Relaxed surfaces of HfSi2O6 (C2/c)

Miller indices refer to the conventional cell with roughly a = 10.0 Å, b = 9.2 Å, c = 5.4 Å, beta = 109.3°. A slab's termination, or an adsorbate's site, needn't be the most stable one. Unless it was free, the lattice is the bulk crystal's, which may come from another functional.

A (110) slab (6 Hf, 36 O and 12 Si atoms), relaxed in r2SCAN with the first 24 atoms held:
54
Lattice="5.3706 0 0 1.6303 6.5166 0 0 0 33.8044" pbc="T T F"
Hf 1.343 0.737 12.895
O 2.017 2.58 12.933
O 1.992 5.294 13.273
O 5.009 1.223 14.016
O 4.984 3.937 14.355
Hf 5.658 5.78 14.394
O 2.324 0.392 14.861
Si 4.965 2.498 15.072
O 0.94 2.356 15.966
O 3.625 2.362 15.96
Si 2.279 1.47 16.118
O 6.333 5.85 16.236
O 2.298 0.778 17.568
Si 6.352 5.158 17.687
O 2.321 4.272 17.838
O 5.006 4.266 17.844
Si 3.667 4.13 18.732
O 6.308 6.236 18.944
Hf 2.973 0.848 19.411
O 3.648 2.691 19.449
O 3.622 5.405 19.789
O 1.269 1.334 20.531
O 1.243 4.048 20.871
Hf 1.918 5.891 20.909
O 3.071 0.873 7.346
O 3.441 3.725 7.589
Hf 3.883 5.669 8.032
Si 3.207 2.24 8.262
O 2.238 6.479 8.572
O 1.803 2.27 9.125
O 4.497 2.051 9.254
Si 0.534 1.309 9.517
O 4.747 5.673 9.736
O 0.667 0.839 11.064
Si 4.714 5.004 11.198
O 3.348 4.147 11.311
O 6.043 4.116 11.342
Si 2.026 4.009 12.224
O 4.669 6.103 12.428
O 3.963 0.524 21.377
Si 1.235 2.618 21.58
O 2.588 2.512 22.462
O 5.283 2.48 22.494
Si 3.917 1.623 22.606
O 2.594 5.788 22.74
O 3.884 0.955 24.068
Si 2.727 5.319 24.287
O 4.134 4.577 24.55
O 1.457 4.358 24.679
O 1.022 0.149 25.232
Si 5.424 4.387 25.543
Hf 4.748 0.959 25.772
O 5.19 2.903 26.216
O 5.56 5.755 26.458
